Relaxed surfaces of MnGaAl (Amm2)

Miller indices refer to the conventional cell with roughly a = 4.3 Å, b = 5.3 Å, c = 8.5 Å. A slab's termination, or an adsorbate's site, needn't be the most stable one. Unless it was free, the lattice is the bulk crystal's, which may come from another functional.

A (001) slab (24 Al, 24 Ga and 24 Mn atoms), relaxed in r2SCAN with the first 24 atoms held:
72
Lattice="5.2678 0 0 0 17.2234 0 0 0 25.1113" pbc="T T F"
Ga 0 0.002 11.443
Ga 0 4.304 11.443
Ga 0 8.614 11.443
Ga 0 12.916 11.443
Al 2.634 4.316 11.469
Al 2.634 8.601 11.469
Al 2.634 12.928 11.469
Al 2.634 17.213 11.469
Mn 1.308 -0.002 13.607
Mn 3.96 -0.002 13.607
Al 2.634 2.153 13.573
Mn 1.308 4.307 13.607
Mn 3.96 4.307 13.607
Al 2.634 6.459 13.587
Mn 1.308 8.61 13.607
Mn 3.96 8.61 13.607
Al 2.634 10.765 13.573
Mn 1.308 12.919 13.607
Mn 3.96 12.919 13.607
Al 2.634 15.07 13.587
Ga 0 2.153 13.669
Ga 0 6.459 13.657
Ga 0 10.765 13.669
Ga 0 15.07 13.657
Ga 2.634 4.546 7.189
Al 0 5.129 7.183
Al 0 7.789 7.183
Ga 2.634 8.371 7.189
Ga 2.634 13.158 7.189
Al 0 13.74 7.183
Al 0 16.4 7.183
Ga 2.634 16.983 7.189
Al 0 2.153 9.181
Ga 2.634 2.153 9.237
Al 0 10.765 9.181
Ga 2.634 10.765 9.237
Mn 1.315 -0.001 9.281
Mn 3.952 -0.001 9.281
Mn 1.315 4.307 9.281
Mn 3.952 4.307 9.281
Mn 1.315 8.61 9.281
Mn 3.952 8.61 9.281
Mn 1.315 12.919 9.281
Mn 3.952 12.919 9.281
Ga 2.634 6.459 9.408
Ga 2.634 15.07 9.408
Al 0 6.459 9.59
Al 0 15.07 9.59
Ga 2.634 0.003 15.712
Ga 2.634 4.303 15.712
Ga 2.634 8.614 15.712
Ga 2.634 12.915 15.712
Al 0 4.384 15.755
Al 0 8.534 15.755
Al 0 12.995 15.755
Al 0 17.145 15.755
Mn 1.335 0.015 17.947
Mn 3.933 0.015 17.947
Mn 1.335 4.291 17.947
Mn 3.933 4.291 17.947
Mn 1.335 8.627 17.947
Mn 3.933 8.627 17.947
Mn 1.335 12.902 17.947
Mn 3.933 12.902 17.947
Al 0 2.153 17.976
Al 0 10.765 17.975
Al 0 6.459 18.073
Al 0 15.07 18.073
Ga 2.634 2.153 18.344
Ga 2.634 6.459 18.271
Ga 2.634 10.765 18.343
Ga 2.634 15.07 18.271

A (001) slab (24 Al, 24 Ga and 24 Mn atoms), relaxed in r2SCAN with the first 24 atoms held:
72
Lattice="5.2678 0 0 0 17.2234 0 0 0 25.0844" pbc="T T F"
Al 2.634 2.153 11.443
Al 2.634 10.765 11.443
Mn 1.308 -0.002 11.476
Mn 3.96 -0.002 11.476
Ga 0 2.153 11.538
Mn 1.308 4.307 11.476
Mn 3.96 4.307 11.476
Ga 0 6.459 11.527
Al 2.634 6.459 11.457
Mn 1.308 8.61 11.476
Mn 3.96 8.61 11.476
Ga 0 10.765 11.538
Mn 1.308 12.919 11.476
Mn 3.96 12.919 11.476
Ga 0 15.07 11.527
Al 2.634 15.07 11.457
Ga 2.634 0.002 13.615
Al 0 4.316 13.642
Ga 2.634 4.304 13.615
Al 0 8.601 13.642
Ga 2.634 8.614 13.615
Al 0 12.928 13.642
Ga 2.634 12.916 13.615
Al 0 17.213 13.642
Al 0 2.153 6.766
Al 0 10.765 6.766
Ga 2.634 2.153 6.893
Ga 2.634 10.765 6.893
Al 0 6.459 6.951
Ga 2.634 6.459 6.978
Al 0 15.07 6.951
Ga 2.634 15.07 6.978
Mn 1.317 0.02 7.147
Mn 3.951 0.02 7.147
Mn 1.317 4.285 7.147
Mn 3.951 4.285 7.147
Mn 1.317 8.632 7.147
Mn 3.951 8.632 7.147
Mn 1.317 12.897 7.147
Mn 3.951 12.897 7.147
Ga 0 -0.002 9.348
Ga 0 4.307 9.348
Ga 0 8.61 9.348
Ga 0 12.919 9.348
Al 2.634 4.378 9.361
Al 2.634 8.54 9.361
Al 2.634 12.989 9.361
Al 2.634 17.151 9.361
Ga 2.634 6.459 15.519
Ga 2.634 15.07 15.519
Al 0 6.459 15.71
Al 0 15.07 15.71
Mn 1.336 0.002 15.802
Mn 3.932 0.002 15.802
Al 0 2.153 15.845
Mn 1.336 4.304 15.802
Mn 3.932 4.304 15.802
Mn 1.336 8.614 15.802
Mn 3.932 8.614 15.802
Al 0 10.765 15.845
Mn 1.336 12.916 15.802
Mn 3.932 12.916 15.802
Ga 2.634 2.153 15.911
Ga 2.634 10.765 15.911
Ga 0 4.502 17.869
Al 2.634 5.139 17.924
Al 2.634 7.779 17.924
Ga 0 8.415 17.869
Ga 0 13.114 17.869
Al 2.634 13.75 17.924
Al 2.634 16.391 17.924
Ga 0 17.027 17.869

A (100) slab (16 Al, 16 Ga and 16 Mn atoms), relaxed in r2SCAN with the first 24 atoms held:
48
Lattice="5.2678 0 0 0 8.6053 0 0 0 29.3608" pbc="T T F"
Ga 0 0.061 11.446
Al 0 4.268 11.446
Ga 2.634 4.364 11.446
Al 2.634 8.57 11.446
Ga 2.634 2.137 13.597
Al 0 2.164 13.609
Mn 1.326 4.301 13.6
Mn 3.942 4.301 13.6
Ga 0 6.44 13.597
Al 2.634 6.467 13.609
Mn 1.308 8.604 13.6
Mn 3.96 8.604 13.6
Ga 0 0.05 15.752
Al 0 4.282 15.752
Ga 2.634 4.352 15.752
Al 2.634 8.585 15.752
Ga 2.634 2.137 17.906
Al 0 2.164 17.894
Mn 1.326 4.301 17.903
Mn 3.942 4.301 17.903
Ga 0 6.44 17.906
Al 2.634 6.467 17.894
Mn 1.308 8.604 17.903
Mn 3.96 8.604 17.903
Ga 0 0.027 7.135
Ga 2.634 4.33 7.135
Al 0 4.299 7.157
Al 2.634 8.602 7.157
Ga 2.634 2.14 9.282
Al 0 2.16 9.276
Mn 1.324 4.3 9.298
Mn 3.943 4.3 9.298
Ga 0 6.442 9.282
Al 2.634 6.463 9.276
Mn 1.309 8.603 9.298
Mn 3.958 8.603 9.298
Ga 0 0.087 20.023
Al 0 4.248 20.017
Ga 2.634 4.389 20.023
Al 2.634 8.55 20.017
Mn 1.316 0.01 22.223
Mn 3.952 0.01 22.223
Mn 1.318 4.313 22.223
Mn 3.95 4.313 22.223
Al 0 2.168 22.468
Ga 2.634 2.154 22.454
Ga 0 6.457 22.454
Al 2.634 6.47 22.468

A (102) slab (32 Al, 32 Ga and 32 Mn atoms), relaxed in r2SCAN with the first 48 atoms held:
96
Lattice="5.2678 0 0 0 24.3485 0 0 0 24.9574" pbc="T T F"
Al 2.634 1.489 10.184
Ga 2.634 4.546 10.2
Al 0 4.574 10.21
Al 0 7.587 10.194
Ga 2.634 7.636 10.243
Ga 0 10.636 10.197
Al 2.634 10.646 10.225
Al 2.634 13.663 10.184
Al 0 16.748 10.21
Ga 2.634 16.721 10.2
Al 0 19.761 10.194
Ga 2.634 19.81 10.243
Ga 0 22.81 10.197
Al 2.634 22.821 10.225
Ga 0 1.557 10.251
Ga 0 13.731 10.251
Mn 1.326 6.078 11.728
Mn 3.942 6.078 11.728
Mn 1.308 12.163 11.73
Mn 3.96 12.163 11.73
Mn 1.326 18.253 11.728
Mn 3.942 18.253 11.728
Mn 1.308 24.337 11.73
Mn 3.96 24.337 11.73
Ga 2.634 1.503 13.241
Al 0 4.53 13.227
Ga 0 7.588 13.243
Al 2.634 10.628 13.237
Ga 2.634 13.677 13.241
Al 0 16.705 13.227
Ga 0 19.762 13.243
Al 2.634 22.802 13.237
Al 0 1.513 13.268
Ga 2.634 4.598 13.295
Al 2.634 7.615 13.254
Ga 0 10.677 13.287
Al 0 13.688 13.268
Ga 2.634 16.772 13.295
Al 2.634 19.789 13.254
Ga 0 22.852 13.287
Mn 1.326 3.03 14.774
Mn 3.942 3.03 14.774
Mn 1.308 9.12 14.772
Mn 3.96 9.12 14.772
Mn 1.326 15.205 14.774
Mn 3.942 15.205 14.774
Mn 1.308 21.294 14.772
Mn 3.96 21.294 14.772
Al 2.634 1.246 7.391
Ga 0 1.308 7.4
Ga 0 4.774 7.394
Al 2.634 4.839 7.397
Al 0 7.34 7.404
Ga 2.634 7.403 7.405
Al 0 10.917 7.413
Ga 2.634 10.863 7.418
Al 2.634 13.42 7.391
Ga 0 13.483 7.4
Ga 0 16.948 7.394
Al 2.634 17.013 7.397
Al 0 19.514 7.404
Ga 2.634 19.578 7.405
Ga 2.634 23.037 7.418
Al 0 23.091 7.413
Mn 1.322 3.043 8.583
Mn 3.946 3.043 8.583
Mn 1.316 9.125 8.598
Mn 3.952 9.125 8.598
Mn 1.322 15.217 8.583
Mn 3.946 15.217 8.583
Mn 1.316 21.299 8.598
Mn 3.952 21.299 8.598
Al 2.634 7.572 16.224
Al 2.634 19.746 16.224
Al 0 1.522 16.265
Ga 0 4.482 16.322
Al 2.634 4.55 16.284
Ga 0 7.686 16.347
Ga 2.634 10.568 16.321
Al 0 10.65 16.264
Al 0 13.696 16.265
Ga 0 16.657 16.322
Al 2.634 16.725 16.284
Ga 0 19.86 16.347
Ga 2.634 22.742 16.321
Al 0 22.825 16.264
Ga 2.634 1.61 16.369
Ga 2.634 13.784 16.369
Mn 1.322 6.09 17.908
Mn 3.946 6.09 17.908
Mn 1.313 12.165 17.906
Mn 3.955 12.165 17.906
Mn 1.322 18.264 17.908
Mn 3.946 18.264 17.908
Mn 1.313 24.339 17.906
Mn 3.955 24.339 17.906

A (011) slab (24 Al, 24 Ga and 24 Mn atoms), relaxed in r2SCAN with the first 24 atoms held:
72
Lattice="9.9806 0 0 4.8806 8.7058 0 0 0 26.6167" pbc="T T F"
Ga 1.879 1.052 11.633
Ga 5.599 3.22 11.639
Ga 9.31 5.405 11.633
Ga 13.03 7.573 11.639
Al 4.639 0.579 12.737
Mn 9.636 0.591 12.722
Mn 3.368 2.766 12.722
Al 8.372 2.766 12.737
Mn 7.086 4.944 12.722
Al 12.07 4.932 12.737
Al 5.823 7.118 12.737
Mn 10.799 7.119 12.722
Al 7.413 0.124 13.835
Al 11.134 2.29 13.843
Al 4.863 4.477 13.835
Al 8.584 6.643 13.843
Ga 3.943 1.791 14.969
Mn 8.936 1.786 14.984
Mn 2.668 3.961 14.984
Ga 7.655 3.966 14.969
Mn 6.386 6.139 14.984
Ga 11.374 6.144 14.969
Ga 5.105 8.318 14.969
Mn 10.099 8.314 14.984
Ga 7.183 0.516 7.519
Ga 4.633 4.869 7.519
Ga 10.937 2.626 7.8
Ga 8.387 6.979 7.8
Al 9.702 0.381 8.125
Al 3.519 2.606 8.125
Al 7.152 4.734 8.125
Al 10.95 6.959 8.125
Mn 4.771 0.424 8.212
Mn 8.443 2.575 8.212
Mn 12.202 4.777 8.212
Mn 5.893 6.928 8.212
Al 2.353 0.243 9.103
Al 9.783 4.596 9.103
Al 6.142 2.294 9.223
Al 13.572 6.647 9.223
Mn 4.046 1.596 10.485
Ga 9.04 1.58 10.464
Ga 2.797 3.77 10.464
Mn 7.775 3.78 10.485
Ga 6.49 5.933 10.464
Mn 11.477 5.949 10.485
Mn 5.225 8.133 10.485
Ga 10.228 8.122 10.464
Ga 10.467 3.43 16.14
Ga 7.917 7.783 16.14
Ga 6.758 1.241 16.156
Ga 4.208 5.594 16.156
Mn 4.524 0.788 17.212
Mn 8.246 2.969 17.212
Mn 11.955 5.141 17.212
Mn 5.696 7.321 17.212
Al 9.519 0.795 17.271
Al 3.248 2.968 17.271
Al 6.969 5.148 17.271
Al 10.679 7.321 17.271
Al 2.362 0.227 18.415
Al 6.026 2.491 18.394
Al 9.793 4.58 18.415
Al 13.456 6.844 18.394
Ga 8.799 1.955 19.506
Ga 2.588 4.163 19.506
Ga 6.249 6.308 19.506
Ga 10.018 8.516 19.506
Mn 3.84 1.975 19.667
Mn 7.546 4.145 19.667
Mn 11.271 6.327 19.667
Mn 4.996 8.498 19.667
